Relaxed structures from a DFT study of a single Ir adatom on Ir(111) with Pt in a quarter of its top layer

They can include metastable forms and reference structures, such as a clean host or a free molecule. Learned potentials proposed many of the starting structures, and made any amorphous part.

A clean slab (Ir60Pt4), relaxed in r2SCAN+rVV10 with the first 32 atoms held:
64
Lattice="10.8442 0 0 5.4221 9.3913 0 0 0 22.1" pbc="T T F"
Ir 1.355 0.783 2
Ir 4.067 0.783 2
Ir 6.778 0.783 2
Ir 9.489 0.783 2
Ir 2.711 3.13 2
Ir 5.422 3.13 2
Ir 8.133 3.13 2
Ir 10.844 3.13 2
Ir 4.067 5.478 2
Ir 6.778 5.478 2
Ir 9.489 5.478 2
Ir 12.2 5.478 2
Ir 5.422 7.826 2
Ir 8.133 7.826 2
Ir 10.844 7.826 2
Ir 13.555 7.826 2
Ir 2.711 1.565 4.214
Ir 5.422 1.565 4.214
Ir 8.133 1.565 4.214
Ir 10.844 1.565 4.214
Ir 4.067 3.913 4.214
Ir 6.778 3.913 4.214
Ir 9.489 3.913 4.214
Ir 12.2 3.913 4.214
Ir 5.422 6.261 4.214
Ir 8.133 6.261 4.214
Ir 10.844 6.261 4.214
Ir 13.555 6.261 4.214
Ir 6.778 8.609 4.214
Ir 9.489 8.609 4.214
Ir 12.2 8.609 4.214
Ir 14.911 8.609 4.214
Ir 4.067 2.348 6.39
Ir 9.489 2.348 6.39
Ir 6.778 2.356 6.373
Ir 12.2 2.356 6.373
Ir 5.429 4.692 6.373
Ir 8.126 4.692 6.373
Ir 10.851 4.692 6.373
Ir 13.548 4.692 6.373
Ir 6.778 7.043 6.39
Ir 12.2 7.043 6.39
Ir 9.489 7.051 6.373
Ir 14.911 7.051 6.373
Ir 8.14 9.387 6.373
Ir 10.837 9.387 6.373
Ir 13.562 9.387 6.373
Ir 16.259 9.387 6.373
Ir 4.067 0.784 8.558
Ir 9.489 0.784 8.558
Ir 2.713 3.13 8.558
Ir 5.42 3.13 8.558
Ir 8.135 3.13 8.558
Ir 10.843 3.13 8.558
Ir 6.778 5.48 8.558
Ir 12.2 5.48 8.558
Ir 5.424 7.825 8.558
Ir 8.132 7.825 8.558
Ir 10.846 7.825 8.558
Ir 13.554 7.825 8.558
Pt 1.355 0.783 8.654
Pt 6.778 0.783 8.654
Pt 4.067 5.478 8.654
Pt 9.489 5.478 8.654

A clean slab (Ir60Pt4), relaxed in PBEsol with the first 32 atoms held:
64
Lattice="10.834 0 0 5.417 9.3825 0 0 0 22.0792" pbc="T T F"
Ir 1.354 0.782 1.998
Ir 4.063 0.782 1.998
Ir 6.771 0.782 1.998
Ir 9.48 0.782 1.998
Ir 2.708 3.127 1.998
Ir 5.417 3.127 1.998
Ir 8.126 3.127 1.998
Ir 10.834 3.127 1.998
Ir 4.063 5.473 1.998
Ir 6.771 5.473 1.998
Ir 9.48 5.473 1.998
Ir 12.188 5.473 1.998
Ir 5.417 7.819 1.998
Ir 8.126 7.819 1.998
Ir 10.834 7.819 1.998
Ir 13.543 7.819 1.998
Ir 2.708 1.564 4.21
Ir 5.417 1.564 4.21
Ir 8.126 1.564 4.21
Ir 10.834 1.564 4.21
Ir 4.063 3.909 4.21
Ir 6.771 3.909 4.21
Ir 9.48 3.909 4.21
Ir 12.188 3.909 4.21
Ir 5.417 6.255 4.21
Ir 8.126 6.255 4.21
Ir 10.834 6.255 4.21
Ir 13.543 6.255 4.21
Ir 6.771 8.601 4.21
Ir 9.48 8.601 4.21
Ir 12.188 8.601 4.21
Ir 14.897 8.601 4.21
Ir 4.063 2.346 6.386
Ir 9.48 2.346 6.386
Ir 6.771 2.353 6.37
Ir 12.188 2.353 6.37
Ir 5.424 4.688 6.37
Ir 8.119 4.688 6.37
Ir 10.841 4.688 6.37
Ir 13.536 4.688 6.37
Ir 6.771 7.037 6.386
Ir 9.48 7.045 6.37
Ir 12.188 7.037 6.386
Ir 14.897 7.045 6.37
Ir 8.132 9.379 6.37
Ir 10.827 9.379 6.37
Ir 13.549 9.379 6.37
Ir 16.244 9.379 6.37
Ir 4.063 0.784 8.549
Ir 9.48 0.784 8.549
Ir 2.71 3.127 8.549
Ir 5.416 3.127 8.549
Ir 8.127 3.127 8.549
Ir 10.832 3.127 8.549
Ir 6.771 5.475 8.549
Ir 12.188 5.475 8.549
Ir 5.418 7.818 8.549
Ir 8.124 7.818 8.549
Ir 10.835 7.818 8.549
Ir 13.541 7.818 8.549
Pt 1.354 0.782 8.637
Pt 6.771 0.782 8.637
Pt 4.063 5.473 8.637
Pt 9.48 5.473 8.637

A clean slab (Ir60Pt4), relaxed in RPBE with the first 32 atoms held:
64
Lattice="10.9924 0 0 5.4962 9.5197 0 0 0 22.4021" pbc="T T F"
Ir 1.374 0.793 2.027
Ir 4.122 0.793 2.027
Ir 6.87 0.793 2.027
Ir 9.618 0.793 2.027
Ir 2.748 3.173 2.027
Ir 5.496 3.173 2.027
Ir 8.244 3.173 2.027
Ir 10.992 3.173 2.027
Ir 4.122 5.553 2.027
Ir 6.87 5.553 2.027
Ir 9.618 5.553 2.027
Ir 12.366 5.553 2.027
Ir 5.496 7.933 2.027
Ir 8.244 7.933 2.027
Ir 10.992 7.933 2.027
Ir 13.741 7.933 2.027
Ir 2.748 1.587 4.271
Ir 5.496 1.587 4.271
Ir 8.244 1.587 4.271
Ir 10.992 1.587 4.271
Ir 4.122 3.967 4.271
Ir 6.87 3.967 4.271
Ir 9.618 3.967 4.271
Ir 12.367 3.967 4.271
Ir 5.496 6.346 4.271
Ir 8.244 6.346 4.271
Ir 10.992 6.346 4.271
Ir 13.741 6.346 4.271
Ir 6.87 8.726 4.271
Ir 9.618 8.726 4.271
Ir 12.366 8.726 4.271
Ir 15.115 8.726 4.271
Ir 4.122 2.38 6.475
Ir 6.87 2.388 6.458
Ir 9.618 2.38 6.475
Ir 12.366 2.388 6.458
Ir 5.503 4.756 6.458
Ir 8.237 4.756 6.458
Ir 11 4.756 6.458
Ir 13.733 4.756 6.458
Ir 6.87 7.14 6.475
Ir 9.618 7.148 6.458
Ir 12.367 7.14 6.475
Ir 15.115 7.148 6.458
Ir 8.252 9.516 6.458
Ir 10.985 9.516 6.458
Ir 13.748 9.516 6.458
Ir 16.481 9.516 6.458
Ir 4.122 0.795 8.671
Ir 9.618 0.795 8.671
Ir 2.75 3.172 8.671
Ir 5.495 3.172 8.671
Ir 8.246 3.172 8.671
Ir 10.991 3.172 8.671
Ir 6.87 5.555 8.671
Ir 12.367 5.555 8.671
Ir 5.498 7.932 8.671
Ir 8.243 7.932 8.671
Ir 10.994 7.932 8.671
Ir 13.739 7.932 8.671
Pt 1.374 0.793 8.777
Pt 6.87 0.793 8.777
Pt 4.122 5.553 8.777
Pt 9.618 5.553 8.777
